Relaxed crystal structures

CdZn3Se4 (I-42m), relaxed in r2SCAN:
{"group": "I-42m", "cell": {"a": 5.787, "c": 11.53}, "sites": [["Cd", "2a", 0, 0, 0], ["Zn", "2b", 0, 0, 0.5], ["Zn", "4d", 0, 0.5, 0.25], ["Se", "8i", 0.2638, 0.2638, 0.1309]]}
